Relaxed structures from a DFT study of Zn on Al's site at the prismatic stacking fault on (11-20) in AlN (P63mc)

They can include metastable forms and reference structures, such as a clean host or a free molecule. Learned potentials proposed many of the starting structures, and made any amorphous part.

A guest at one site (Al119N120Zn, charge -1), relaxed in r2SCAN:
240
Lattice="9.9579 0 0 0 10.7633 0 -2.4895 0 23.4933" pbc="T T T"
Al 0.006 0.897 0.715
N 3.086 0.897 0.715
Al 4.985 0.897 0.718
N 8.064 0.897 0.714
N 0.596 4.486 0.713
Al 2.496 4.485 0.719
N 5.575 4.486 0.715
Al 7.475 4.486 0.718
Al 0.006 6.279 0.717
N 3.085 6.279 0.716
Al 4.985 6.279 0.719
N 8.064 6.279 0.715
N 0.596 9.866 0.715
Al 2.496 9.867 0.72
N 5.575 9.867 0.716
Al 7.475 9.867 0.719
N 0.597 1.794 2.26
Al 2.496 1.794 2.272
N 5.576 1.795 2.265
Al 7.475 1.795 2.271
Al 0.008 3.588 2.271
N 3.086 3.589 2.268
Al 4.986 3.588 2.273
N 8.065 3.589 2.266
N 0.597 7.176 2.265
Al 2.497 7.176 2.273
N 5.576 7.176 2.268
Al 7.476 7.177 2.272
Al 0.008 8.969 2.274
N 3.086 8.97 2.268
Al 4.986 8.97 2.274
N 8.065 8.97 2.268
Al 0.008 0.896 3.818
N 3.089 0.898 3.817
Al 4.988 0.897 3.825
N 8.066 0.898 3.815
N 0.598 4.486 3.815
Al 2.497 4.485 3.828
N 5.577 4.485 3.819
Al 7.478 4.487 3.826
Al 0.009 6.279 3.825
N 3.088 6.28 3.82
Al 4.987 6.279 3.827
N 8.066 6.281 3.819
N 0.598 9.865 3.819
Al 2.498 9.868 3.829
N 5.578 9.866 3.82
Al 7.478 9.868 3.828
N 0.598 1.789 5.352
Al 2.495 1.793 5.382
N 5.581 1.793 5.368
Al 7.481 1.797 5.378
Al 0.013 3.583 5.377
N 3.089 3.59 5.375
Al 4.989 3.585 5.38
N 8.069 3.592 5.371
N 0.601 7.178 5.367
Al 2.5 7.18 5.382
N 5.579 7.175 5.373
Al 7.479 7.183 5.38
Al 0.013 8.972 5.387
N 3.09 8.973 5.374
Al 4.99 8.97 5.384
N 8.07 8.975 5.375
Al 0.014 0.894 6.929
N 3.099 0.899 6.917
Al 4.988 0.887 6.925
N 8.068 0.908 6.922
N 0.6 4.493 6.91
Al 2.496 4.495 6.932
N 5.582 4.481 6.924
Al 7.481 4.499 6.928
Al 0.009 6.273 6.921
N 3.094 6.287 6.927
Al 4.991 6.271 6.931
N 8.067 6.292 6.925
N 0.601 9.857 6.935
Al 2.499 9.878 6.937
N 5.587 9.858 6.928
Al 7.487 9.88 6.938
N 0.648 1.842 8.373
Al 2.501 1.811 8.491
N 5.571 1.794 8.459
Al 7.467 1.821 8.484
Al 0.02 3.567 8.474
N 3.106 3.605 8.479
Al 4.989 3.569 8.486
N 8.079 3.604 8.471
N 0.609 7.152 8.46
Al 2.497 7.202 8.488
N 5.595 7.164 8.479
Al 7.489 7.205 8.492
Al 4.995 8.948 8.492
Al 0.024 8.95 8.519
N 3.111 8.975 8.472
N 8.083 8.984 8.484
Al 5.022 0.89 10.008
Zn 0.001 0.985 10.008
N 3.119 0.951 10.008
N 7.933 0.979 10.016
N 0.613 4.432 10
N 5.597 4.423 10.007
Al 2.507 4.487 10.004
Al 7.497 4.482 10.005
Al 0.029 6.291 10.009
N 3.105 6.343 10.008
Al 5.001 6.277 10.007
N 8.086 6.341 10.009
Al 2.507 9.849 10.023
N 5.588 9.787 10.016
Al 7.489 9.893 10.01
N 0.664 9.638 10.07
Al 2.515 0.883 11.817
Al 7.479 0.897 11.814
N 5.579 0.952 11.833
N 3.104 4.422 11.812
N 8.083 4.422 11.813
Al 0.024 4.478 11.804
Al 5.001 4.485 11.809
N 0.616 6.327 11.821
Al 2.509 6.276 11.811
N 5.594 6.339 11.814
Al 7.493 6.275 11.809
N 3.129 9.797 11.826
N 8.081 9.812 11.817
Al 0.03 9.891 11.792
Al 5.005 9.867 11.817
N 0.66 0.91 11.913
Al 4.991 1.813 13.339
N 0.608 3.594 13.345
Al 2.5 3.56 13.329
N 5.592 3.598 13.342
Al 7.485 3.564 13.331
Al 0.015 7.199 13.328
N 3.101 7.164 13.343
Al 4.993 7.199 13.33
N 8.079 7.164 13.341
Al 2.494 8.95 13.327
Al 7.491 8.952 13.326
Al 0.018 1.801 13.35
N 3.109 1.79 13.356
N 8.077 1.787 13.351
N 0.605 8.97 13.351
N 5.598 8.973 13.35
N 0.601 0.904 14.925
Al 2.497 0.888 14.891
N 5.583 0.903 14.902
Al 7.481 0.887 14.892
Al 0.01 4.493 14.888
N 3.089 4.477 14.893
Al 4.988 4.494 14.888
N 8.069 4.478 14.895
N 0.6 6.284 14.896
Al 2.498 6.269 14.888
N 5.58 6.285 14.893
Al 7.479 6.27 14.887
Al 0.014 9.874 14.887
N 3.091 9.858 14.896
Al 4.99 9.875 14.888
N 8.071 9.859 14.897
Al 4.989 1.795 16.443
N 0.599 3.592 16.449
Al 2.499 3.585 16.44
N 5.578 3.591 16.446
Al 7.478 3.586 16.441
Al 0.01 7.178 16.44
N 3.089 7.172 16.445
Al 4.989 7.178 16.44
N 8.067 7.173 16.445
Al 2.498 8.968 16.44
N 5.578 8.971 16.448
Al 7.479 8.968 16.44
Al 0.009 1.797 16.454
N 3.09 1.792 16.451
N 8.066 1.793 16.452
N 0.599 8.97 16.451
N 0.598 0.898 18.011
Al 2.497 0.896 17.997
N 5.576 0.897 18.003
Al 7.476 0.896 17.997
N -1.892 4.485 18
Al 0.008 4.487 17.996
N 3.087 4.484 18
Al 4.986 4.486 17.994
N 0.597 6.28 18.001
Al 2.497 6.278 17.994
N 5.576 6.28 18
Al 7.476 6.278 17.994
N -1.892 9.866 18.001
Al 0.008 9.867 17.996
N 3.087 9.865 18.001
Al 4.987 9.867 17.995
Al 2.496 3.588 19.549
Al 7.475 3.588 19.549
Al 0.007 7.176 19.549
Al 4.986 7.176 19.549
Al 2.496 8.969 19.55
Al 7.475 8.97 19.549
N -1.894 1.795 19.554
Al 0.006 1.795 19.554
N 3.086 1.795 19.554
Al 4.985 1.794 19.55
N 0.596 3.589 19.553
N 5.575 3.589 19.552
N -1.893 7.176 19.552
N 3.086 7.176 19.552
N 0.596 8.97 19.554
N 5.575 8.97 19.553
N 0.596 0.897 21.108
Al 2.495 0.897 21.104
N 5.574 0.897 21.105
Al 7.474 0.897 21.103
N -1.894 4.486 21.104
Al 0.006 4.486 21.104
N 3.085 4.485 21.104
Al 4.985 4.485 21.103
N 0.596 6.279 21.105
Al 2.495 6.279 21.103
N 5.574 6.279 21.104
Al 7.474 6.279 21.103
N -1.894 9.867 21.105
Al 0.006 9.867 21.105
N 3.085 9.867 21.105
Al 4.985 9.867 21.104
N -1.894 1.795 22.655
Al 0.006 1.794 22.659
N 3.085 1.795 22.657
Al 4.985 1.794 22.657
N 0.595 3.588 22.657
Al 2.495 3.588 22.658
N 5.574 3.588 22.656
Al 7.474 3.588 22.657
N -1.894 7.176 22.656
Al 0.006 7.176 22.658
N 3.085 7.176 22.656
Al 4.985 7.176 22.657
N 0.595 8.97 22.658
Al 2.495 8.97 22.658
N 5.574 8.97 22.657
Al 7.474 8.97 22.658

A guest at one site (Al119N120Zn, charge -1), relaxed in r2SCAN:
240
Lattice="9.9579 0 0 0 10.7633 0 -2.4895 0 23.4933" pbc="T T T"
Al 0.008 0.895 0.718
N 3.087 0.896 0.713
Al 4.987 0.896 0.72
N 8.066 0.896 0.713
N 0.598 4.484 0.705
Al 2.497 4.484 0.719
N 5.576 4.485 0.712
Al 7.476 4.484 0.718
Al 0.008 6.277 0.718
N 3.087 6.278 0.714
Al 4.987 6.278 0.72
N 8.066 6.278 0.713
N 0.598 9.865 0.712
Al 2.497 9.866 0.72
N 5.576 9.866 0.715
Al 7.476 9.866 0.72
N 0.6 1.792 2.262
Al 2.499 1.794 2.273
N 5.579 1.793 2.266
Al 7.478 1.793 2.273
Al 0.009 3.585 2.263
N 3.09 3.587 2.263
Al 4.989 3.587 2.272
N 8.067 3.586 2.261
N 0.599 7.175 2.262
Al 2.498 7.174 2.275
N 5.578 7.175 2.267
Al 7.479 7.174 2.274
Al 0.01 8.968 2.272
N 3.089 8.968 2.267
Al 4.988 8.968 2.274
N 8.067 8.969 2.266
Al 0.013 0.898 3.827
N 3.092 0.896 3.817
Al 4.991 0.897 3.829
N 8.07 0.897 3.818
N 0.6 4.48 3.794
Al 2.497 4.481 3.828
N 5.584 4.483 3.814
Al 7.484 4.483 3.826
Al 0.015 6.272 3.825
N 3.09 6.277 3.82
Al 4.99 6.275 3.828
N 8.071 6.278 3.817
N 0.601 9.868 3.814
Al 2.501 9.867 3.828
N 5.58 9.865 3.819
Al 7.48 9.868 3.827
N 0.603 1.787 5.371
Al 2.502 1.796 5.382
N 5.588 1.788 5.374
Al 7.489 1.797 5.384
Al 0.019 3.591 5.377
N 3.103 3.583 5.364
Al 4.993 3.583 5.376
N 8.071 3.59 5.369
N 0.602 7.186 5.359
Al 2.499 7.177 5.383
N 5.585 7.174 5.371
Al 7.485 7.176 5.379
Al 0.012 8.966 5.373
N 3.095 8.972 5.373
Al 4.993 8.965 5.38
N 8.069 8.972 5.371
N 0.648 4.535 6.82
Al 0.019 0.881 6.938
N 3.104 0.898 6.92
Al 4.993 0.883 6.929
N 8.072 0.898 6.928
Al 2.5 4.495 6.925
N 5.57 4.484 6.914
Al 7.475 4.491 6.933
Al 0.02 6.261 6.917
N 3.104 6.297 6.93
Al 4.993 6.27 6.928
N 8.072 6.289 6.925
N 0.602 9.839 6.92
Al 2.498 9.878 6.929
N 5.586 9.851 6.93
Al 7.486 9.874 6.931
N 0.655 1.663 8.48
Al 2.499 1.813 8.489
N 5.581 1.767 8.482
Al 7.48 1.819 8.488
Zn -0.004 3.554 8.469
N 3.116 3.595 8.478
Al 5.014 3.565 8.487
N 7.941 3.597 8.478
N 0.612 7.16 8.477
Al 2.502 7.193 8.489
N 5.596 7.164 8.483
Al 7.491 7.189 8.488
Al 0.02 8.939 8.49
Al 4.994 8.944 8.49
N 3.101 8.98 8.482
N 8.082 8.975 8.482
Al 0.023 0.886 10
Al 5 0.889 10.007
N 3.113 0.955 10.018
N 8.08 0.95 10.011
N 5.576 4.428 10.025
Al 2.505 4.478 10.007
Al 7.483 4.485 10.005
Al 0.034 6.248 10.004
Al 4.998 6.276 10.01
N 8.087 6.342 10.014
N 3.108 6.351 10.016
N 0.613 9.775 10.028
N 5.595 9.795 10.015
Al 2.506 9.868 10.009
Al 7.493 9.865 10.007
N 0.651 4.447 10.083
Al 2.508 0.894 11.809
Al 7.491 0.893 11.808
N 0.612 0.951 11.819
N 5.595 0.957 11.818
N 3.112 4.433 11.829
N 8.079 4.429 11.824
Al 0.024 4.5 11.824
Al 4.998 4.498 11.818
Al 2.497 6.277 11.809
Al 7.496 6.279 11.81
N 0.606 6.371 11.835
N 5.599 6.352 11.82
N 3.104 9.802 11.82
N 8.08 9.801 11.821
Al 0.02 9.862 11.815
Al 4.998 9.868 11.812
Al 0.013 1.817 13.329
N 3.097 1.787 13.343
Al 4.99 1.818 13.329
N 8.077 1.786 13.343
Al 2.501 3.571 13.331
N 5.588 3.597 13.348
Al 7.48 3.569 13.332
Al 0.008 7.208 13.344
N 3.098 7.169 13.346
Al 4.989 7.199 13.332
Al 2.499 8.948 13.334
Al 7.477 8.95 13.335
N 5.586 8.982 13.348
N 0.609 3.598 13.356
N 8.074 7.171 13.352
N 0.608 8.987 13.357
N 0.598 0.909 14.897
Al 2.496 0.89 14.889
N 5.577 0.908 14.894
Al 7.476 0.891 14.889
Al 0.008 4.497 14.895
N 3.088 4.479 14.898
Al 4.986 4.496 14.891
N 8.067 4.479 14.898
N 0.598 6.289 14.902
Al 2.497 6.271 14.89
N 5.576 6.288 14.896
Al 7.475 6.271 14.892
Al 0.007 9.882 14.896
N 3.088 9.862 14.897
Al 4.985 9.879 14.892
N 8.066 9.863 14.897
Al 0.008 1.8 16.444
N 3.086 1.793 16.446
Al 4.986 1.798 16.442
N 8.065 1.794 16.446
Al 2.497 3.588 16.444
N 5.576 3.592 16.447
Al 7.476 3.588 16.443
Al 0.007 7.181 16.447
N 3.086 7.175 16.447
Al 4.986 7.18 16.443
N 8.065 7.175 16.448
N 0.596 8.975 16.45
Al 2.497 8.969 16.443
N 5.575 8.974 16.447
Al 7.475 8.969 16.444
N 0.597 3.593 16.451
N 0.596 0.9 18
Al 2.496 0.898 17.996
N 5.575 0.899 17.999
Al 7.475 0.898 17.996
N -1.894 4.486 18
Al 0.006 4.488 17.999
N 3.085 4.486 18.001
Al 4.985 4.487 17.997
N 0.596 6.281 18.003
Al 2.496 6.279 17.997
N 5.574 6.281 18
Al 7.474 6.279 17.997
N -1.894 9.867 18.001
Al 0.006 9.869 17.999
N 3.085 9.867 18.001
Al 4.985 9.869 17.997
Al 7.474 3.588 19.55
N -1.894 1.795 19.551
Al 0.006 1.795 19.551
N 3.085 1.795 19.551
Al 4.985 1.795 19.55
N 0.595 3.589 19.552
Al 2.495 3.589 19.551
N 5.574 3.589 19.551
N -1.894 7.177 19.552
Al 0.006 7.177 19.553
N 3.085 7.177 19.552
Al 4.985 7.177 19.551
N 0.595 8.971 19.553
Al 2.495 8.97 19.551
N 5.574 8.971 19.551
Al 7.474 8.97 19.551
N 0.596 0.897 21.103
Al 2.495 0.897 21.105
N 5.574 0.897 21.102
Al 7.474 0.897 21.104
N -1.894 4.485 21.101
Al 0.006 4.485 21.105
N 3.085 4.485 21.103
Al 4.985 4.485 21.104
N 0.596 6.279 21.104
Al 2.495 6.279 21.105
N 5.574 6.279 21.103
Al 7.474 6.279 21.104
N -1.894 9.867 21.103
Al 0.006 9.867 21.106
N 3.085 9.867 21.104
Al 4.985 9.867 21.105
N -1.893 1.793 22.653
Al 0.007 1.794 22.659
N 3.086 1.794 22.655
Al 4.986 1.794 22.658
N 0.597 3.587 22.654
Al 2.496 3.588 22.658
N 5.575 3.587 22.653
Al 7.475 3.587 22.655
N -1.893 7.176 22.654
Al 0.007 7.175 22.66
N 3.086 7.176 22.656
Al 4.986 7.175 22.659
N 0.596 8.969 22.656
Al 2.496 8.969 22.659
N 5.575 8.969 22.655
Al 7.475 8.969 22.658

A guest at one site (Al119N120Zn, charge -1), relaxed in r2SCAN:
240
Lattice="9.9579 0 0 0 10.7633 0 -2.4895 0 23.4933" pbc="T T T"
Al 0.008 0.896 0.712
N 3.089 0.896 0.71
Al 4.988 0.897 0.719
N 8.066 0.896 0.708
N 0.598 4.485 0.709
Al 2.498 4.483 0.722
N 5.577 4.485 0.713
Al 7.478 4.484 0.721
Al 0.009 6.278 0.719
N 3.088 6.278 0.713
Al 4.988 6.278 0.721
N 8.067 6.278 0.713
N 0.599 9.865 0.708
Al 2.499 9.867 0.72
N 5.578 9.866 0.712
Al 7.478 9.866 0.72
N 0.599 1.791 2.244
Al 2.496 1.791 2.275
N 5.582 1.794 2.261
Al 7.483 1.793 2.274
Al 0.014 3.584 2.273
N 3.09 3.587 2.268
Al 4.99 3.586 2.275
N 8.07 3.588 2.265
N 0.6 7.179 2.26
Al 2.5 7.177 2.274
N 5.579 7.176 2.266
Al 7.479 7.178 2.273
Al 0.012 8.973 2.274
N 3.091 8.969 2.264
Al 4.99 8.971 2.275
N 8.069 8.97 2.265
Al 0.019 0.905 3.828
N 3.101 0.893 3.812
Al 4.991 0.896 3.823
N 8.07 0.899 3.817
N 0.6 4.498 3.807
Al 2.497 4.486 3.83
N 5.584 4.486 3.817
Al 7.484 4.485 3.827
Al 0.011 6.279 3.819
N 3.094 6.281 3.819
Al 4.992 6.277 3.826
N 8.068 6.281 3.817
N 0.602 9.864 3.817
Al 2.501 9.869 3.829
N 5.587 9.864 3.819
Al 7.487 9.871 3.831
N 0.645 1.849 5.278
Al 2.499 1.799 5.378
N 5.569 1.801 5.362
Al 7.476 1.795 5.383
Al 0.02 3.58 5.372
N 3.102 3.603 5.378
Al 4.993 3.588 5.378
N 8.071 3.595 5.374
N 0.602 7.158 5.365
Al 2.499 7.182 5.378
N 5.585 7.168 5.376
Al 7.486 7.179 5.38
Al 0.02 8.965 5.388
N 3.103 8.968 5.367
Al 4.993 8.964 5.378
N 8.071 8.969 5.376
Zn -0.003 0.887 6.929
N 3.107 0.907 6.933
Al 5.012 0.888 6.929
N 7.931 0.908 6.933
N 0.603 4.478 6.932
Al 2.499 4.494 6.93
N 5.588 4.478 6.933
Al 7.488 4.49 6.93
Al 0.018 6.268 6.929
N 3.093 6.291 6.932
Al 4.992 6.268 6.929
N 8.074 6.287 6.932
N 0.646 9.745 6.933
N 5.57 9.841 6.932
Al 2.498 9.876 6.929
Al 7.475 9.883 6.928
Al 2.501 1.815 8.494
N 5.577 1.794 8.499
Al 7.476 1.813 8.483
Al 0.02 3.56 8.497
N 3.108 3.608 8.485
Al 4.992 3.569 8.49
N 8.079 3.6 8.487
N 0.61 7.154 8.493
Al 2.499 7.202 8.489
N 5.593 7.162 8.484
Al 7.486 7.2 8.487
Al 0.021 8.946 8.477
Al 4.993 8.946 8.489
N 3.111 8.975 8.492
N 8.08 8.976 8.483
N 0.653 1.84 8.588
Al 0.022 0.896 10.006
Al 5 0.892 10.008
N 3.115 0.953 10.02
N 8.077 0.959 10.016
N 0.608 4.448 10.016
N 5.594 4.427 10.015
Al 2.501 4.491 10.001
Al 7.491 4.489 10.005
Al 0.017 6.282 10.012
N 3.104 6.345 10.015
Al 4.999 6.277 10.006
N 8.077 6.346 10.017
N 0.612 9.793 10.018
N 5.598 9.799 10.015
Al 2.508 9.869 10.003
Al 7.494 9.871 10.001
N 0.612 0.946 11.829
Al 2.506 0.888 11.809
Al 7.489 0.889 11.809
N 5.593 0.955 11.821
N 3.099 4.423 11.815
N 8.08 4.424 11.818
Al 0.019 4.493 11.809
Al 4.995 4.489 11.809
N 0.611 6.348 11.825
Al 2.506 6.277 11.81
N 5.589 6.342 11.819
Al 7.485 6.276 11.812
N 3.102 9.797 11.819
N 8.081 9.799 11.817
Al 0.02 9.866 11.81
Al 4.998 9.867 11.809
Al 0.01 1.812 13.332
N 3.096 1.784 13.343
Al 4.988 1.813 13.33
N 8.075 1.784 13.343
N 0.606 3.595 13.342
Al 2.498 3.564 13.328
N 5.585 3.596 13.341
Al 7.478 3.565 13.33
Al 0.008 7.198 13.337
N 3.096 7.165 13.345
Al 4.987 7.197 13.333
N 8.073 7.166 13.346
Al 2.498 8.946 13.332
Al 7.478 8.948 13.331
N 0.606 8.976 13.348
N 5.586 8.977 13.344
N 0.597 0.905 14.896
Al 2.495 0.887 14.889
N 5.576 0.904 14.893
Al 7.474 0.887 14.889
Al 0.006 4.492 14.889
N 3.086 4.475 14.892
Al 4.984 4.493 14.889
N 8.065 4.476 14.892
N 0.596 6.284 14.896
Al 2.495 6.267 14.89
N 5.575 6.285 14.894
Al 7.474 6.267 14.891
Al 0.006 9.876 14.891
N 3.086 9.858 14.894
Al 4.985 9.875 14.89
N 8.065 9.858 14.893
Al 0.006 1.795 16.443
N 3.085 1.79 16.444
Al 4.985 1.795 16.442
N 8.064 1.791 16.443
N 0.596 3.59 16.444
Al 2.496 3.584 16.442
N 5.575 3.589 16.443
Al 7.475 3.584 16.442
Al 0.006 7.177 16.444
N 3.085 7.172 16.444
Al 4.985 7.177 16.442
N 8.064 7.172 16.444
N 0.596 8.971 16.445
Al 2.496 8.966 16.442
N 5.575 8.971 16.444
Al 7.475 8.966 16.442
N 0.595 0.897 17.998
Al 2.495 0.895 17.996
N 5.574 0.897 17.997
Al 7.474 0.895 17.995
N -1.894 4.483 17.997
Al 0.006 4.485 17.996
N 3.085 4.483 17.997
Al 4.985 4.485 17.996
N 0.595 6.278 17.998
Al 2.495 6.277 17.997
N 5.574 6.278 17.997
Al 7.474 6.277 17.996
N -1.894 9.865 17.997
Al 0.006 9.866 17.997
N 3.085 9.864 17.998
Al 4.985 9.866 17.996
N -1.894 1.793 19.546
N 3.085 1.793 19.548
Al 4.985 1.793 19.55
N 0.595 3.587 19.549
N 5.574 3.587 19.548
Al 7.474 3.587 19.55
N -1.894 7.174 19.548
N 3.085 7.174 19.549
N 0.595 8.969 19.549
N 5.574 8.969 19.549
Al 7.474 8.968 19.55
Al 0.006 1.793 19.551
Al 2.495 3.587 19.551
Al 0.006 7.175 19.551
Al 4.985 7.175 19.551
Al 2.495 8.968 19.551
N 0.596 0.896 21.1
Al 2.496 0.896 21.104
N 5.574 0.896 21.099
Al 7.475 0.896 21.101
N -1.894 4.484 21.1
Al 0.006 4.484 21.105
N 3.085 4.484 21.101
Al 4.985 4.484 21.105
N 0.596 6.278 21.102
Al 2.496 6.278 21.105
N 5.575 6.278 21.101
Al 7.475 6.277 21.104
N -1.894 9.865 21.1
Al 0.006 9.866 21.105
N 3.085 9.866 21.101
Al 4.985 9.866 21.105
N -1.892 1.793 22.646
Al 0.007 1.793 22.659
N 3.086 1.794 22.651
Al 4.986 1.793 22.658
N 0.597 3.587 22.654
Al 2.497 3.587 22.659
N 5.576 3.587 22.653
Al 7.476 3.587 22.658
N -1.892 7.175 22.652
Al 0.007 7.175 22.66
N 3.086 7.175 22.654
Al 4.986 7.175 22.659
N 0.597 8.968 22.653
Al 2.497 8.969 22.66
N 5.576 8.968 22.653
Al 7.476 8.968 22.658

A guest at one site (Al119N120Zn, charge -1), relaxed in r2SCAN:
240
Lattice="9.9579 0 0 0 10.7633 0 -2.4895 0 23.4933" pbc="T T T"
Al 0.012 0.9 0.721
N 3.091 0.896 0.711
Al 4.991 0.898 0.722
N 8.07 0.897 0.712
N 0.599 4.481 0.69
Al 2.496 4.481 0.722
N 5.583 4.485 0.708
Al 7.483 4.483 0.721
Al 0.015 6.274 0.72
N 3.09 6.277 0.714
Al 4.99 6.276 0.722
N 8.071 6.278 0.712
N 0.601 9.87 0.707
Al 2.5 9.867 0.721
N 5.58 9.867 0.713
Al 7.48 9.868 0.72
N 0.602 1.791 2.264
Al 2.501 1.795 2.276
N 5.587 1.792 2.267
Al 7.488 1.796 2.278
Al 0.019 3.595 2.274
N 3.102 3.582 2.259
Al 4.992 3.587 2.27
N 8.07 3.588 2.264
N 0.601 7.189 2.254
Al 2.498 7.175 2.277
N 5.584 7.177 2.264
Al 7.484 7.174 2.274
Al 0.012 8.969 2.267
N 3.094 8.97 2.266
Al 4.992 8.968 2.273
N 8.069 8.97 2.264
N 0.646 4.541 3.722
Al 0.02 0.893 3.835
N 3.103 0.893 3.813
Al 4.993 0.892 3.825
N 8.071 0.894 3.822
Al 2.499 4.487 3.824
N 5.569 4.492 3.808
Al 7.476 4.483 3.831
Al 0.021 6.271 3.819
N 3.103 6.291 3.824
Al 4.993 6.28 3.825
N 8.072 6.283 3.82
N 0.602 9.85 3.811
Al 2.499 9.87 3.825
N 5.586 9.859 3.822
Al 7.486 9.868 3.827
N 0.646 1.675 5.38
Al 2.5 1.794 5.379
N 5.57 1.772 5.38
Al 7.477 1.801 5.379
Zn 0 3.585 5.378
N 3.107 3.59 5.38
Al 5.013 3.584 5.379
N 7.932 3.59 5.38
N 0.604 7.174 5.38
Al 2.502 7.177 5.379
N 5.589 7.173 5.38
Al 7.49 7.173 5.379
Al 0.02 8.965 5.379
N 3.094 8.976 5.38
Al 4.994 8.965 5.379
N 8.075 8.971 5.38
Al 0.019 0.882 6.92
N 3.103 0.899 6.944
Al 4.992 0.883 6.93
N 8.071 0.9 6.936
Al 2.498 4.495 6.931
Al 7.474 4.492 6.924
Al 0.019 6.261 6.935
N 3.102 6.298 6.934
Al 4.991 6.27 6.93
N 8.071 6.289 6.938
N 0.602 9.841 6.947
Al 2.498 9.878 6.93
N 5.586 9.852 6.937
Al 7.485 9.875 6.928
N 0.645 4.532 7.036
N 5.569 4.484 6.95
N 0.611 1.781 8.488
Al 2.502 1.816 8.485
N 5.595 1.783 8.487
Al 7.488 1.817 8.482
Al 0.02 3.572 8.485
N 3.11 3.59 8.495
Al 4.993 3.565 8.49
N 8.079 3.596 8.489
N 0.609 7.177 8.5
Al 2.498 7.195 8.485
N 5.592 7.167 8.491
Al 7.485 7.194 8.487
Al 0.012 8.946 8.495
Al 4.993 8.946 8.488
N 3.102 8.977 8.489
N 8.077 8.978 8.49
Al 0.019 0.898 10.005
Al 4.997 0.895 10.004
N 3.101 0.959 10.015
N 8.08 0.961 10.015
N 0.608 4.405 10.038
N 5.594 4.418 10.019
Al 2.502 4.48 10.006
Al 7.49 4.484 10.006
Al 0.022 6.264 10.005
N 3.099 6.337 10.013
Al 4.996 6.27 10.004
N 8.082 6.339 10.015
N 0.611 9.807 10.018
N 5.59 9.804 10.014
Al 2.507 9.87 10.005
Al 7.486 9.872 10.006
Al 2.505 0.894 11.811
Al 7.485 0.895 11.81
N 0.61 0.961 11.819
N 5.589 0.96 11.817
N 3.102 4.421 11.819
N 8.076 4.423 11.822
Al 0.015 4.487 11.82
Al 4.996 4.488 11.812
N 0.61 6.341 11.82
Al 2.505 6.272 11.81
N 5.588 6.342 11.816
Al 7.485 6.274 11.81
N 3.099 9.803 11.817
N 8.078 9.805 11.817
Al 0.016 9.873 11.812
Al 4.995 9.871 11.81
Al 0.008 1.816 13.334
N 3.095 1.784 13.343
Al 4.987 1.815 13.332
N 8.073 1.785 13.343
N 0.606 3.595 13.35
Al 2.498 3.566 13.333
N 5.584 3.596 13.345
Al 7.475 3.566 13.334
Al 0.008 7.198 13.332
N 3.094 7.166 13.342
Al 4.986 7.197 13.331
N 8.073 7.167 13.342
Al 2.497 8.947 13.331
Al 7.476 8.948 13.332
N 0.605 8.979 13.343
N 5.584 8.979 13.342
N 0.596 0.904 14.893
Al 2.495 0.887 14.891
N 5.575 0.904 14.892
Al 7.474 0.887 14.891
Al 0.005 4.494 14.894
N 3.086 4.477 14.893
Al 4.984 4.494 14.892
N 8.064 4.477 14.893
N 0.596 6.287 14.893
Al 2.495 6.269 14.891
N 5.575 6.286 14.891
Al 7.474 6.269 14.891
Al 0.005 9.876 14.892
N 3.085 9.858 14.892
Al 4.984 9.875 14.891
N 8.064 9.858 14.892
Al 0.006 1.796 16.444
N 3.085 1.791 16.443
Al 4.985 1.796 16.443
N 8.064 1.791 16.442
N 0.596 3.59 16.445
Al 2.496 3.585 16.444
N 5.574 3.59 16.443
Al 7.475 3.585 16.443
Al 0.006 7.178 16.444
N 3.085 7.172 16.443
Al 4.985 7.177 16.443
N 8.064 7.173 16.442
N 0.596 8.972 16.443
Al 2.496 8.966 16.443
N 5.574 8.972 16.442
Al 7.475 8.966 16.443
N 0.596 0.897 17.997
Al 2.496 0.895 17.998
N 5.574 0.897 17.996
Al 7.475 0.895 17.997
N -1.894 4.483 17.994
Al 0.006 4.485 17.998
N 3.085 4.483 17.996
Al 4.985 4.485 17.997
N 0.596 6.279 17.997
Al 2.496 6.277 17.998
N 5.574 6.279 17.996
Al 7.475 6.277 17.997
N -1.894 9.865 17.996
Al 0.006 9.866 17.998
N 3.085 9.865 17.997
Al 4.985 9.866 17.997
N -1.893 1.792 19.547
N 3.086 1.793 19.548
N 0.597 3.587 19.548
N 5.575 3.587 19.546
Al 7.475 3.586 19.549
N -1.893 7.175 19.547
N 3.086 7.175 19.548
N 0.596 8.969 19.548
N 5.575 8.969 19.548
Al 0.007 1.793 19.552
Al 4.986 1.793 19.552
Al 2.496 3.587 19.552
Al 0.007 7.175 19.553
Al 4.986 7.175 19.552
Al 2.496 8.968 19.552
Al 7.475 8.968 19.551
N 0.598 0.896 21.1
Al 2.497 0.896 21.107
N 5.576 0.895 21.1
Al 7.476 0.895 21.105
N -1.892 4.484 21.093
Al 0.008 4.484 21.106
N 3.087 4.484 21.099
Al 4.986 4.484 21.105
N 0.597 6.278 21.101
Al 2.497 6.278 21.107
N 5.576 6.278 21.1
Al 7.477 6.277 21.105
N -1.892 9.865 21.099
Al 0.008 9.865 21.107
N 3.087 9.865 21.101
Al 4.987 9.865 21.106
N -1.89 1.792 22.649
N 5.577 3.586 22.649
N -1.891 7.176 22.65
Al 0.01 1.794 22.66
N 3.089 1.793 22.653
Al 4.989 1.793 22.66
N 0.6 3.587 22.651
Al 2.499 3.588 22.66
Al 7.477 3.586 22.652
Al 0.009 7.174 22.662
N 3.088 7.175 22.653
Al 4.989 7.174 22.661
N 0.599 8.968 22.653
Al 2.499 8.969 22.661
N 5.578 8.969 22.653
Al 7.478 8.969 22.659
